Relaxed surfaces of C25BLaBa3F5 (R3)

Miller indices refer to the conventional cell with roughly a = 9.0 Å, c = 17.7 Å. A slab's termination, or an adsorbate's site, needn't be the most stable one. Unless it was free, the lattice is the bulk crystal's, which may come from another functional.

A (0001) slab (2 B, 6 Ba, 50 C, 10 F and 2 La atoms), relaxed in r2SCAN with the first 35 atoms held:
70
Lattice="8.9773 0 0 -4.4886 7.7746 0 0 0 24.7419" pbc="T T F"
La 0 5.183 10.516
F 0 0 10.93
Ba 2.331 1.284 10.89
Ba 6.7 1.377 10.89
F 1.945 4.024 10.87
F -1.976 4.078 10.87
Ba 4.435 5.114 10.89
F 0.031 7.447 10.87
F 4.489 2.592 10.959
C 0 0 13.811
C 1.376 0.392 13.817
C 6.578 0.609 13.828
C 7.95 0.996 13.817
C 5.522 1.59 13.849
C 1.727 1.773 13.828
C 3.104 2.197 13.849
C -0.682 2.397 13.792
C 0.704 2.776 13.783
C -1.741 3.381 13.849
C 4.839 3.987 13.849
C 1.078 4.15 13.808
C 2.431 4.576 13.849
C -1.433 4.766 13.808
B 0 5.183 13.802
C 5.161 5.392 13.828
C -2.437 5.777 13.783
C 2.754 5.986 13.792
C 4.14 6.386 13.817
C 0.356 6.633 13.808
C 1.733 6.996 13.783
C -2.072 7.167 13.792
C -0.69 7.592 13.849
C 4.135 1.205 13.859
C 5.866 2.979 13.859
C 3.464 3.591 13.859
C 5.159 0.208 7.891
C 6.535 0.592 7.901
C 2.757 0.803 7.898
C 4.134 1.2 7.872
C 1.734 1.819 7.901
C 6.903 1.986 7.898
C -0.689 2.408 7.945
C 4.489 2.592 7.854
C 5.871 2.98 7.872
C 2.09 3.202 7.891
C 3.461 3.594 7.872
C -0.351 3.796 7.926
C 1.037 4.183 7.913
C 6.217 4.364 7.891
C -1.384 4.785 7.913
C 3.805 4.985 7.898
C 5.197 5.363 7.901
C 1.376 5.573 7.926
C 2.748 5.974 7.945
C -1.025 6.18 7.926
C 0.347 6.581 7.913
C -2.059 7.167 7.945
B 0 0 7.959
C 0.36 1.451 7.953
C -3.412 6.737 7.953
C 3.052 7.36 7.953
La 4.489 2.592 16.178
Ba 0.024 2.503 16.518
Ba -2.333 6.503 16.518
Ba 2.309 6.543 16.518
F 2.61 1.445 17.119
F 6.421 1.538 17.119
F 4.435 4.791 17.119
F 0 0 17.182
F 0 5.183 17.235

A (01-12) slab (2 B, 6 Ba, 50 C, 10 F and 2 La atoms), relaxed in r2SCAN with the first 26 atoms held:
70
Lattice="7.8405 0 0 0 8.9773 0 0 0 27.3545" pbc="T T F"
B 3.456 0 11.537
F 7.303 4.489 11.602
C 3.727 7.544 11.854
C 3.822 2.431 12.023
C 4.134 1.078 12.316
Ba 0.378 2.331 12.537
C 4.211 4.839 12.465
Ba 0.317 6.7 12.468
C 4.466 3.464 12.769
C 4.612 7.236 12.92
C 4.871 5.866 13.228
C 5.062 0.704 13.331
F 1.197 0 13.527
C 5.305 8.296 13.621
F 1.458 4.52 13.734
C 5.395 3.104 13.808
C 5.691 1.727 14.112
C 5.796 5.522 14.264
C 6.043 4.135 14.559
C 6.213 7.95 14.689
C 6.46 6.578 14.986
C 6.612 1.376 15.142
La 3.221 4.489 15.198
C 6.875 0 15.432
Ba 2.986 8.924 15.497
C 6.968 3.798 15.594
F 5.041 2.173 8.264
C 0 7.54 8.432
C 0.446 1.042 8.647
C 0.402 6.321 8.556
C 0.822 8.689 8.825
C 0.913 3.468 9.01
La 5.965 0.332 9.203
C 1.241 2.103 9.218
Ba 6.163 4.202 9.267
C 1.455 5.846 9.372
C 1.735 4.453 9.603
C 1.899 8.287 9.716
C 2.168 6.904 10.04
C 2.301 1.733 10.13
C 2.568 0.36 10.389
C 2.71 4.123 10.612
F 6.442 2.024 10.713
C 2.96 2.75 10.914
C 3.102 6.535 11.075
F 6.722 8.167 11.07
C 3.34 5.157 11.373
C 7.24 2.412 15.903
F 3.48 2.366 16.002
C 7.365 6.221 16.026
F 3.508 6.586 15.975
C 7.599 4.842 16.31
C 7.762 8.622 16.493
C 0.183 7.251 16.783
C 0.3 2.035 16.977
F 4.552 4.536 17.212
C 0.566 0.662 17.259
B 0.708 4.461 17.41
F 4.821 8.938 17.403
C 0.947 3.021 17.753
C 1.149 6.964 17.829
C 1.391 5.605 18.143
C 1.616 0.319 18.216
Ba 4.878 2.273 18.36
C 1.951 7.939 18.445
Ba 4.386 6.768 18.525
C 1.921 2.617 18.767
C 2.375 1.316 18.911
C 2.106 4.949 19.125
C 2.534 3.794 19.391

A (01-15) slab (4 B, 12 Ba, 100 C, 20 F and 4 La atoms), relaxed in r2SCAN with the first 65 atoms held:
140
Lattice="8.9773 0 0 4.4886 14.2306 0 0 0 30.1636" pbc="T T F"
C 9.328 8.425 12.135
Ba 4.435 1.149 12.189
C 7.953 8.068 12.308
C 2.748 7.873 12.386
F 1.945 0.148 12.621
F 7.001 0.198 12.599
C 5.192 7.295 12.576
C 10.355 7.511 12.56
C 3.807 6.954 12.741
C 7.593 6.796 12.875
C 6.216 6.401 13.03
C 10.011 6.242 13.126
C 3.461 5.689 13.342
C 8.624 5.896 13.294
F 8.977 13.111 13.294
C 2.089 5.341 13.512
C 5.865 5.139 13.592
C 4.489 4.779 13.749
Ba 11.188 11.977 13.734
Ba 6.82 11.892 13.772
C 8.287 4.628 13.859
C 1.733 4.059 14.045
C 6.905 4.218 13.983
C 9.333 3.738 14.218
C 4.14 3.518 14.328
F 4.489 10.739 14.339
F 9.009 10.417 14.42
C 6.541 2.949 14.549
C 2.754 3.143 14.471
C 5.161 2.616 14.749
B 8.977 2.416 14.812
C 7.544 2.038 14.99
La 8.977 8.209 15.034
C 2.431 1.883 15.105
C 1.078 1.478 15.244
C 4.839 1.346 15.349
Ba 4.435 8.3 15.403
C 3.464 0.989 15.522
C 7.236 0.794 15.6
C 0.704 0.216 15.79
C 5.866 0.432 15.775
F 7.001 7.349 15.813
F 10.922 7.3 15.835
C 12.784 14.105 15.955
C 7.593 13.947 16.089
C 6.216 13.552 16.244
C 10.011 13.394 16.34
F 4.489 6.032 16.508
C 8.624 13.047 16.508
C 12.438 12.84 16.557
C 11.066 12.492 16.726
C 5.865 12.29 16.806
Ba 6.7 4.898 16.948
Ba 2.331 4.813 16.986
C 4.489 11.931 16.963
C 8.287 11.78 17.073
C 6.905 11.369 17.197
C 10.71 11.21 17.259
C 9.333 10.89 17.432
C 4.14 10.669 17.542
F 4.52 3.337 17.634
F 8.977 3.66 17.553
C 11.731 10.294 17.685
C 6.541 10.1 17.763
C 5.161 9.768 17.963
C 7.323 3.029 8.372
C 8.555 3.481 8.36
C 9.685 2.576 8.577
C 2.033 3.03 8.612
C 6.936 1.716 8.716
C 5.583 1.399 8.913
C 3.073 2.113 8.902
B 4.547 2.477 8.85
C 7.976 0.815 9.048
C 9.346 1.224 8.962
C 2.778 0.724 9.242
C 1.409 0.318 9.336
C 5.205 0.099 9.353
C 8.303 13.995 9.525
Ba 10.399 5.409 9.563
C 12.101 13.768 9.573
C 10.718 13.401 9.717
F 8.248 6.487 9.805
C 5.547 13.252 9.832
C 7.96 12.709 10.04
C 4.158 12.896 9.99
C 6.586 12.356 10.212
C 10.367 12.143 10.282
Ba 6.637 4.803 10.416
C 8.985 11.791 10.438
C 3.813 11.645 10.573
C 11.402 11.258 10.719
C 6.23 11.106 10.798
C 4.857 10.788 10.982
C 8.628 10.548 11.052
F 9.266 3.601 11.244
C 7.252 10.197 11.239
C 11.028 10.01 11.326
C 9.653 9.67 11.499
F 6.731 2.533 11.614
B 4.492 9.481 11.598
C 3.056 9.118 11.785
La 8.805 1.468 11.898
C 6.923 8.95 11.88
C 5.569 8.551 12.036
B 8.975 9.561 18.013
C 7.547 9.178 18.179
C 11.402 9.025 18.293
C 10.057 8.625 18.446
C 4.838 8.485 18.544
C 3.464 8.124 18.685
C 7.235 7.919 18.778
C 9.68 7.35 18.992
C 5.871 7.589 19.017
C 8.29 7 19.138
C 3.101 6.869 19.299
La 4.246 1.938 19.451
C 10.711 6.489 19.49
F 2.189 0.714 19.612
C 5.524 6.322 19.629
Ba 8.939 2.318 19.788
C 7.971 5.755 19.828
C 4.129 5.992 19.783
Ba 6.318 12.462 19.88
C 10.36 5.196 20.047
C 6.551 5.378 19.968
F 9.625 14.058 20.04
Ba 11.029 11.985 20.136
C 6.151 4.009 20.247
F 13.007 13.601 20.223
C 2.409 4.215 20.322
C 3.757 4.711 20.336
C 8.974 4.89 20.288
C 4.836 3.813 20.616
F 4.5 10.775 20.856
F 8.492 11.261 20.938
La 4.3 8.506 21.213
Ba 8.619 8.78 21.307
F 11.137 9.394 21.729
F 6.27 8.71 22.354

A (20-25) slab (4 B, 12 Ba, 100 C, 20 F and 4 La atoms), relaxed in r2SCAN with the first 54 atoms held:
140
Lattice="8.9773 0 0 -4.4886 17.5025 0 0 0 26.0991" pbc="T T F"
La 0 1.719 11.136
C 3.817 15.42 11.115
C 3.455 6.62 11.188
C 7.25 6.469 11.296
C 2.437 15.104 11.341
Ba 4.542 2.022 11.366
Ba 2.157 10.73 11.405
Ba -2.211 10.662 11.468
C -2.754 14.956 11.488
C 5.873 6.17 11.597
C 0.682 5.984 11.689
C 4.837 14.677 11.776
C -0.704 5.697 11.937
C -0.356 14.488 11.935
C 3.111 5.598 12.129
C -1.733 14.202 12.16
F 0 9.809 12.335
C 2.072 14.082 12.282
C 1.741 5.294 12.392
C 5.513 5.145 12.541
C 0.69 13.806 12.61
C 4.489 13.645 12.705
C 4.138 4.845 12.8
F -0.031 0.281 12.921
C -1.078 4.697 12.879
C 3.112 13.359 12.973
C -2.089 13.205 13.126
F 4.489 0.079 13.185
C 6.546 4.409 13.196
F 2.544 8.689 13.233
C 1.433 4.241 13.293
F 6.465 8.649 13.269
C 5.516 12.911 13.379
C 0.353 12.785 13.55
B 0 3.928 13.569
C 3.817 3.791 13.728
La 4.489 7.592 13.749
C -1.033 12.493 13.801
C 2.761 12.343 13.909
C 2.437 3.475 13.954
Ba 0.054 7.895 13.98
Ba -2.331 16.604 14.018
C 6.223 3.327 14.101
Ba 2.278 16.535 14.081
C 1.384 12.043 14.21
C 5.17 11.858 14.302
C 4.837 3.047 14.389
C -0.356 2.859 14.548
C 3.785 11.571 14.55
C -1.377 11.471 14.743
C 7.244 2.573 14.774
C 2.072 2.453 14.895
F 4.489 15.682 14.948
C -2.748 11.167 15.006
F 2.141 13.369 7.837
F -1.71 13.128 7.852
La 0.294 12.007 8.043
C 6.87 1.511 8.115
C 5.704 1.081 8.285
Ba 2.186 3.221 8.25
C 2.592 10.245 8.341
Ba 4.632 12.655 8.339
C 0.403 1.128 8.359
C 5.726 10.18 8.361
C -0.711 9.631 8.537
B 4.23 9.741 8.461
C 8.05 0.791 8.58
C 2.778 0.643 8.728
C -2.143 9.32 8.76
C 1.842 9.144 8.885
C 1.412 0.3 8.972
Ba 6.772 4.505 9.031
C 5.153 0.093 9.114
C 0.338 8.853 9.103
C 4.106 8.446 9.227
C -0.737 17.32 9.308
F 4.443 3.812 9.415
C 2.743 8.18 9.509
C 3.132 17.207 9.489
F 0.075 3.778 9.623
C 6.546 8.162 9.611
C 1.76 16.905 9.771
C 5.169 7.813 9.889
C -3.455 16.729 9.883
C 0.011 7.745 10.025
C -1.083 16.281 10.228
C 4.151 16.44 10.151
C -1.382 7.463 10.296
F 0.067 11.894 10.317
C 2.391 7.258 10.477
C -2.427 15.992 10.538
C 1.004 6.998 10.741
C 1.441 15.853 10.677
F 4.499 11.717 10.77
F 2.115 2.514 10.927
F 6.901 2.681 10.881
C 4.836 6.863 10.895
B 0.001 15.534 10.933
C 1.028 11.019 15.134
C 0.684 2.198 15.215
C 4.504 2.047 15.345
F 4.32 5.938 15.262
C -0.349 10.747 15.408
C 3.418 10.549 15.453
F 1.389 14.692 15.534
F -1.525 14.755 15.55
C 3.122 1.811 15.613
F -0.074 5.883 15.603
C 2.063 10.248 15.726
C 6.88 1.576 15.782
C 5.917 10.108 15.898
C 5.493 1.268 16.053
B 4.479 9.729 16.122
C 0.333 1.247 16.193
C -0.676 9.678 16.314
C 7.944 0.877 16.458
C 1.766 9.091 16.535
C -2.048 9.34 16.516
C 2.753 0.876 16.565
C 1.39 0.607 16.83
C 4.107 8.434 16.83
C 2.719 8.111 16.942
C 0.397 8.907 16.876
Ba 5.358 14.024 16.934
C 5.18 0.15 16.969
Ba 6.256 5.132 16.951
Ba 2.165 5.414 16.956
C -0.892 17.406 17.21
C 5.186 7.628 17.324
C 6.488 8.136 17.265
C 3.199 17.232 17.307
La 0.061 14.827 17.405
C 1.773 16.867 17.516
C -3.251 16.94 17.603
F 4.16 4.226 17.742
C -0.103 7.879 17.697
C -1.299 7.513 17.806
C -1.804 16.436 17.824
C 4.376 16.427 17.795
F -1.416 13.166 17.945

A (01-15) slab (4 B, 12 Ba, 100 C, 20 F and 4 La atoms), relaxed in r2SCAN with the first 52 atoms held:
140
Lattice="8.9773 0 0 4.4886 14.2306 0 0 0 28.5222" pbc="T T F"
Ba 6.82 4.74 12.011
Ba 2.211 4.825 11.973
C 8.977 11.858 11.988
C 3.798 11.707 12.098
C 11.394 11.297 12.222
C 6.222 11.138 12.284
C 4.844 10.817 12.457
F 4.489 3.588 12.579
C 8.629 10.597 12.568
F 9.009 3.265 12.66
C 7.243 10.222 12.71
C 11.029 10.028 12.788
C 9.649 9.695 12.988
B 4.489 9.495 13.051
C 3.055 9.118 13.229
La 8.977 1.057 13.273
C 6.92 8.962 13.345
C 5.567 8.557 13.484
Ba 4.435 1.149 13.642
C 9.328 8.425 13.588
C 2.748 7.873 13.839
C 7.953 8.068 13.761
C 5.192 7.295 14.029
C 10.355 7.511 14.014
F 1.945 0.148 14.075
F 7.001 0.198 14.052
C 3.807 6.954 14.194
C 7.593 6.796 14.328
C 6.216 6.401 14.484
C 10.011 6.242 14.579
C 8.624 5.896 14.747
F 8.977 13.111 14.748
C 3.461 5.689 14.796
C 5.865 5.139 15.046
C 2.089 5.341 14.965
C 4.489 4.779 15.202
Ba 6.82 11.892 15.226
Ba 11.188 11.977 15.187
C 8.287 4.628 15.312
C 6.905 4.218 15.436
C 1.733 4.059 15.498
C 9.333 3.738 15.671
C 4.14 3.518 15.782
F 4.489 10.739 15.793
C 2.754 3.143 15.924
F 9.009 10.417 15.874
C 6.541 2.949 16.002
C 5.161 2.616 16.202
B 8.977 2.416 16.265
C 7.544 2.038 16.443
La 8.977 8.209 16.487
C 2.431 1.883 16.559
F 4.535 12.634 7.953
C 4.168 5.911 8.649
C 5.518 6.31 8.611
C 6.58 5.34 8.715
C 7.953 5.734 8.662
C 10.765 6.43 8.67
C 8.939 4.727 8.826
C 10.349 5.078 8.758
C 3.046 6.866 8.818
F 9.105 10.861 8.759
Ba 6.775 12.068 8.807
C 3.793 4.524 8.859
C 6.211 3.972 9.021
C 2.408 4.122 9.01
C 4.84 3.606 9.096
Ba 11.643 11.519 9.055
C 8.604 3.4 9.281
F 4.992 10.248 9.34
C 7.232 3.03 9.416
C 2.036 2.823 9.496
B 4.482 2.26 9.651
C 9.637 2.492 9.677
Ba 8.965 7.971 9.83
C 3.045 1.896 9.869
C 6.911 1.755 10.012
C 5.556 1.348 10.146
C 9.316 1.237 10.284
La 4.831 8.004 10.275
C 2.742 0.672 10.51
C 7.944 0.886 10.462
C 5.188 0.115 10.748
C 1.372 0.338 10.733
C 8.295 14.006 10.925
F 6.834 7.29 11.095
C 12.074 13.856 11.069
C 10.703 13.466 11.227
C 5.516 13.316 11.347
C 4.137 12.974 11.514
F 9.127 6.075 11.616
F 4.358 6.15 11.569
C 7.944 12.763 11.57
C 6.58 12.417 11.744
C 10.349 12.21 11.822
C 1.08 1.475 16.683
C 4.837 1.343 16.784
Ba 4.424 8.276 16.937
C 7.232 0.784 17.028
C 3.464 0.99 16.962
F 10.942 7.279 17.125
F 6.961 7.393 17.086
C 0.701 0.201 17.219
C 5.871 0.428 17.206
C 12.783 14.102 17.399
C 7.586 13.957 17.568
F 4.475 5.866 17.709
C 6.214 13.577 17.735
C 10.005 13.416 17.83
C 8.621 13.066 17.998
C 12.435 12.875 18.076
C 5.866 12.33 18.347
C 11.062 12.533 18.26
C 4.484 11.99 18.519
C 8.279 11.811 18.581
C 6.893 11.425 18.733
Ba 6.652 5.137 18.757
C 10.706 11.265 18.792
C 9.326 10.93 18.929
C 4.129 10.716 19.071
Ba 2.549 5.459 19.205
C 11.737 10.335 19.158
F 9.146 3.958 19.324
C 6.514 10.131 19.257
B 8.941 9.554 19.372
C 5.144 9.784 19.444
F 4.519 3.519 19.48
La 4.527 1.25 19.552
C 10.087 8.594 19.606
C 11.446 8.981 19.578
C 7.503 9.172 19.552
Ba 9.063 1.575 19.675
C 4.794 8.42 19.843
C 3.437 8.005 19.857
C 9.442 7.45 20.019
C 7.099 7.844 19.995
C 8.277 6.975 20.093
C 5.79 7.417 20.067
F 6.619 1.476 20.441
F 2.487 1.417 20.554

A (01-12) slab (2 B, 6 Ba, 50 C, 10 F and 2 La atoms), relaxed in r2SCAN with the first 27 atoms held:
70
Lattice="7.8405 0 0 0 8.9773 0 0 0 27.3272" pbc="T T F"
C 6.612 1.376 11.505
La 3.221 4.489 11.561
C 6.875 0 11.795
Ba 2.986 8.924 11.86
C 6.968 3.798 11.957
C 7.292 2.416 12.239
C 7.411 6.222 12.36
F 3.685 2.512 12.624
C 7.632 4.844 12.65
F 3.721 6.434 12.665
C 7.789 8.629 12.841
C 0.232 7.243 13.125
C 0.377 2.052 13.275
C 0.598 0.672 13.594
B 0.755 4.489 13.734
F 4.602 0 13.798
C 1.026 3.055 14.05
C 1.121 6.92 14.22
C 1.433 5.567 14.513
C 1.51 0.351 14.662
Ba 5.456 2.211 14.664
Ba 5.518 6.82 14.734
C 1.765 7.953 14.966
C 1.911 2.748 15.117
C 2.169 1.377 15.425
C 2.361 5.192 15.527
F 6.337 4.489 15.724
F 0.357 4.016 7.439
C 3.783 7.537 8.134
B 3.602 8.9 8.148
Ba 1.449 6.018 8.373
C 3.959 1.169 8.829
Ba 0.751 2.04 8.775
C 3.46 2.486 8.77
C 3.961 4.879 9.139
C 4.664 7.242 9.219
C 4.31 3.49 9.304
C 4.863 5.854 9.622
C 5.053 0.715 9.712
F 1.286 8.569 9.925
C 5.345 8.294 9.957
C 5.428 3.114 10.158
F 1.317 4.173 10.312
C 5.713 1.736 10.455
C 5.861 5.534 10.591
C 6.088 4.14 10.899
C 6.251 7.953 11.018
C 6.522 6.582 11.31
C 2.577 3.799 15.832
F 6.564 0.23 15.999
C 2.656 7.598 16.031
C 2.938 6.214 16.331
C 3.038 1.027 16.484
C 3.274 8.63 16.795
C 3.447 3.441 16.915
C 3.697 2.066 17.212
C 3.819 5.85 17.403
C 4.089 4.456 17.681
Ba 0.151 4.618 17.714
F 0.191 7.217 17.926
C 4.179 8.309 17.863
F 0.792 2.226 18.088
C 4.432 6.925 18.133
C 4.691 1.698 18.185
La 7.269 0.412 18.257
C 4.893 0.332 18.534
C 5.117 4.002 18.645
C 5.551 2.681 18.786
C 5.306 6.386 19.098
C 5.63 5.196 19.257

A (11-26) slab (5 B, 15 Ba, 125 C, 25 F and 5 La atoms), relaxed in r2SCAN with the first 63 atoms held:
175
Lattice="11.9191 0 0 5.1576 14.002 0 0 0 28.07" pbc="T T F"
C 1.372 3.077 11.809
C 11.044 7.774 11.87
C 8.47 13.83 12.039
C 10.705 9.157 12.075
C 2.977 1.221 12.207
C 12.602 5.882 12.25
La 15.814 13.392 12.301
C 12.248 7.252 12.443
C 10.018 11.93 12.411
F 9.521 1.356 12.614
B 2.273 3.976 12.589
Ba 7.081 6.22 12.584
F 5.945 8.627 12.647
C 9.68 13.308 12.597
F 8.184 3.952 12.671
C 13.827 5.409 12.789
C 11.573 10.016 12.821
C 3.86 2.068 12.959
C 11.215 11.403 12.979
C 3.531 3.436 13.185
C 13.13 8.106 13.195
C 5.386 0.158 13.356
C 12.78 9.479 13.392
C 2.8 6.243 13.523
C 5.045 1.528 13.557
C 12.108 12.263 13.698
F 5.69 12.972 13.663
Ba 10.412 3.679 13.826
C 14.362 7.612 13.755
Ba 7.162 10.64 13.891
C 11.774 13.644 13.905
C 4.345 4.302 13.961
F 9.474 6.226 13.974
C 4.003 5.703 14.09
C 13.642 10.342 14.135
C 5.887 2.405 14.33
C 13.291 11.711 14.269
C 5.547 3.788 14.535
C 3.313 8.461 14.499
C 7.444 0.514 14.71
C 14.896 9.855 14.668
La 10.657 8.024 14.761
C 7.09 1.884 14.903
C 4.861 6.561 14.871
Ba 1.924 0.852 15.044
B 14.193 12.609 15.049
F 12.707 3.258 15.107
C 4.523 7.94 15.057
F 9.521 9.99 15.075
F 8.184 12.586 15.132
C 8.669 0.041 15.249
C 6.415 4.648 15.281
C 6.057 6.035 15.439
C 15.779 10.702 15.419
C 15.451 12.07 15.645
C 7.972 2.737 15.655
C 5.386 8.792 15.817
C 7.622 4.111 15.852
C 9.561 0.875 15.983
C 5.045 10.161 16.018
F 12.451 7.603 16.124
C 9.204 2.243 16.216
C 6.951 6.894 16.158
Ba 13.907 8.899 7.413
F 11.993 10.446 7.895
C 14.159 12.909 8.28
C 8.747 0.12 8.434
C 4.662 6.701 8.398
C 4.398 8.03 8.355
C 15.673 10.866 8.442
C 6.27 4.801 8.597
C 6.023 6.182 8.605
C 15.371 12.212 8.637
C 5.402 9.002 8.715
C 7.847 2.912 8.845
C 7.566 4.31 8.927
C 5.037 10.413 8.898
Ba 4.054 0.14 9.033
C 9.493 1.111 9.097
F 3.498 2.444 9.085
C 6.993 7.133 9.08
C 9.142 2.494 9.2
C 6.65 8.504 9.17
C 16.233 13.166 9.363
C 8.541 5.237 9.485
C 10.716 0.548 9.583
C 8.231 6.629 9.618
C 5.916 11.299 9.639
La 4.159 4.624 9.81
C 10.084 3.348 9.867
F 13.469 8.918 9.941
B 7.559 9.411 9.937
C 5.543 12.656 9.875
C 9.758 4.728 10.038
Ba 12.519 11.3 10.075
C 7.157 10.829 10.183
F 11.277 13.686 10.176
C 11.61 1.415 10.304
C 11.264 2.809 10.444
C 9.101 7.472 10.401
C 8.772 8.844 10.605
C 6.405 13.505 10.669
C 10.607 5.563 10.825
C 0.888 0.872 10.869
C 10.248 6.926 11.034
C 7.993 11.633 10.999
C 12.122 3.643 11.214
Ba 3.813 8.787 11.165
F 5.764 3.95 11.329
F 4.66 6.397 11.323
C 7.619 12.992 11.262
Ba 7.218 1.928 11.367
C 11.788 5.025 11.426
C 9.543 9.692 11.435
C 9.185 11.084 11.599
F 14.818 11.512 11.586
C 1.735 1.722 11.651
C 6.616 8.272 16.362
Ba 10.344 12.391 16.361
C 16.265 12.944 16.411
F 4.167 0.931 16.484
Ba 2.005 5.284 16.467
C 10.752 0.323 16.581
C 8.495 4.978 16.565
C 8.139 6.342 16.711
C 5.882 11.044 16.782
C 10.064 3.092 16.968
C 5.548 12.431 16.998
C 9.724 4.475 17.127
C 7.456 9.143 17.155
F 4.19 4.25 17.326
C 11.58 1.173 17.404
C 7.107 10.512 17.36
B 9.021 7.225 17.524
F 12.5 11.583 17.464
C 11.238 2.541 17.596
F 3.276 7.184 17.63
C 8.648 8.657 17.725
C 6.356 13.257 17.832
C 10.586 5.309 17.933
C 0.841 0.638 18.021
Ba 13.691 9.213 18.006
C 10.263 6.665 18.139
La 5.023 2.303 18.218
C 7.956 11.361 18.151
C 12.094 3.392 18.382
C 7.575 12.713 18.429
F 7.197 1.436 18.475
C 9.505 9.479 18.525
C 11.76 4.776 18.554
C 1.691 1.483 18.801
C 9.155 10.849 18.755
C 11.119 7.519 18.899
C 1.376 2.878 18.958
C 10.688 8.886 19.093
F 6.477 4.024 19.19
C 12.68 5.695 19.217
C 8.468 13.568 19.161
C 12.387 7.098 19.331
F 15.082 11.311 19.329
C 2.86 0.892 19.441
La 5.42 10.95 19.357
Ba 4.548 6.008 19.511
C 10.014 11.775 19.497
Ba 12.927 13.118 19.516
Ba 8.805 3.171 19.639
C 2.272 3.825 19.648
C 9.784 13.175 19.559
C 2.016 5.2 19.687
F 4.964 8.833 19.822
C 11.386 9.829 19.876
C 11.126 11.06 20.072
C 3.547 3.313 20.231
B 3.393 1.938 20.334
F 9.07 0.992 20.604

A (2-1-16) slab (5 B, 15 Ba, 125 C, 25 F and 5 La atoms), relaxed in r2SCAN with the first 64 atoms held:
175
Lattice="11.9191 0 0 -5.1576 14.002 0 0 0 28.0643" pbc="T T F"
C 4.917 11.58 11.838
C 0.39 2.259 11.872
C 3.512 8.085 11.994
C 1.258 3.383 12.052
C 4.404 9.18 12.178
C 6.649 13.825 12.232
La 0.342 11.346 12.291
C 0.729 0.976 12.426
C 2.976 5.586 12.39
F 7.549 2.11 12.637
Ba 8.766 4.477 12.634
B 3.877 6.761 12.58
F -0.841 9.403 12.571
C 6.127 11.431 12.587
F -2.131 6.785 12.662
C 2.465 3.228 12.821
C 6.99 12.555 12.783
C 5.607 9.02 12.945
C 3.327 4.352 12.997
C 1.933 0.835 13.188
C 6.465 10.161 13.156
C 2.814 1.956 13.377
C 5.135 6.617 13.37
C -3.699 12.406 13.522
C 5.949 7.762 13.573
C 4.581 4.219 13.707
F 2.136 11.707 13.671
C -2.871 13.571 13.747
Ba 0.097 7.161 13.787
Ba 8.685 0.033 13.852
C 5.464 5.335 13.899
C 7.661 10.013 13.916
F -0.794 4.548 13.982
C 4.046 1.832 14.114
C -3.364 11.123 14.074
C 4.917 2.946 14.298
C 7.151 7.628 14.332
C 8.019 8.751 14.513
C -1.646 13.453 14.454
C 4.404 0.547 14.638
C 6.649 5.191 14.693
La 0.342 2.713 14.752
C 7.491 6.344 14.887
C -2.181 10.955 14.85
F 11.078 0.77 15.031
C 6.127 2.797 15.048
B -1.28 12.13 15.04
F 2.391 7.479 15.098
Ba 3.609 9.846 15.094
F 4.631 12.153 15.122
C 6.99 3.922 15.244
C -2.693 8.596 15.281
C 5.607 0.386 15.405
C -1.831 9.721 15.458
C 6.465 1.528 15.616
C 8.694 6.203 15.649
C -2.343 7.325 15.838
C -0.022 11.985 15.831
C 8.221 3.772 15.982
C 0.791 13.13 16.033
F 2.136 3.073 16.131
C 9.048 4.938 16.207
C -0.577 9.587 16.167
Ba 6.858 12.529 16.247
Ba 6.323 9.063 7.864
F 0.789 0.428 8.307
C -1.156 12.369 8.425
C -0.284 13.275 8.442
C 7.437 6.616 8.519
C 8.328 7.665 8.535
C 6.557 1.694 8.741
C 6.94 4.193 8.686
C 7.888 5.25 8.748
F 4.417 7.622 8.779
Ba 1.687 2.592 8.941
C 7.398 2.854 8.91
C -2.223 7.493 8.928
C -1.889 9.977 8.87
C -0.944 11.008 8.881
C 1.003 13.274 8.988
C 7.013 0.404 9.111
C -1.382 8.663 9.133
C 9.244 5.087 9.201
C -1.795 6.204 9.346
C 0.408 10.869 9.417
C 8.729 2.703 9.464
C 1.318 11.982 9.531
C 9.616 3.79 9.649
La 5.342 5.777 9.741
C -0.083 8.458 9.721
Ba -3.607 12.564 9.706
C 8.232 0.183 9.83
F 3.818 3.865 9.815
C 0.782 9.582 9.914
F 6.914 10.342 9.948
B 9.123 1.367 10.009
C -0.544 6.034 10.026
C 0.3 7.169 10.228
F 2.797 0.935 10.282
C 2.538 11.822 10.277
C -1.084 3.626 10.41
C 3.401 12.957 10.437
C -0.226 4.763 10.603
C 1.991 9.445 10.661
C 10.343 1.227 10.848
C 2.871 10.567 10.851
Ba 5.134 1.805 11.019
C 1.493 7.031 11.008
C -0.768 2.375 11.052
C 2.322 8.188 11.237
C 4.607 12.836 11.226
Ba 8.391 8.501 11.275
C 0.942 4.634 11.41
F 7.088 6.08 11.405
C 5.48 13.963 11.427
C 1.808 5.748 11.592
C 4.073 10.453 11.627
F -0.396 13.316 11.732
C 7.663 1.391 16.381
Ba 3.432 5.359 16.354
C 0.295 10.708 16.387
C 8.546 2.497 16.544
F 5.84 9.892 16.475
C -1.117 7.207 16.58
C -0.261 8.336 16.787
C 1.994 13 16.793
C -1.652 4.831 16.922
C 8.031 0.128 16.97
C -0.772 5.928 17.112
C 1.464 10.573 17.21
C 9.733 2.338 17.31
F 5.494 6.489 17.344
C 2.331 11.705 17.375
B 10.619 3.514 17.521
F -2.91 13.061 17.485
F 4.801 3.611 17.611
C 0.918 8.206 17.595
C 1.787 9.321 17.807
C 4.069 13.985 17.764
C 10.089 1.111 17.922
C 0.421 5.784 17.916
Ba 3.787 1.267 17.952
C 1.251 6.932 18.156
La 6.375 8.396 18.193
C 3.52 11.582 18.187
C -0.054 3.39 18.336
F -3.329 9.173 18.377
C 4.379 12.719 18.394
C 0.78 4.519 18.507
C 2.974 9.189 18.638
C 11.31 1.006 18.683
C 0.264 2.137 18.901
C 2.462 6.758 18.906
C 3.799 10.364 18.875
C 5.618 12.572 19.136
C 2.044 4.378 19.178
C 3.305 7.913 19.207
C 2.898 5.497 19.33
C 6.434 13.731 19.299
F 7.638 6.732 19.404
F -0.345 12.914 19.386
La 1.845 13.467 19.399
F 6.108 1.501 19.463
Ba -1.818 7.399 19.502
Ba -2.706 11.492 19.548
C 1.533 2.067 19.651
C 2.47 3.103 19.699
C 5.027 10.339 19.718
C 6.054 11.327 19.67
Ba 5.358 4.75 19.784
C 1.697 0.703 20.08
C 4.458 7.748 20.075
C -4.323 13.776 20.101
B 4.877 9.035 20.383
F -1.559 9.491 20.619
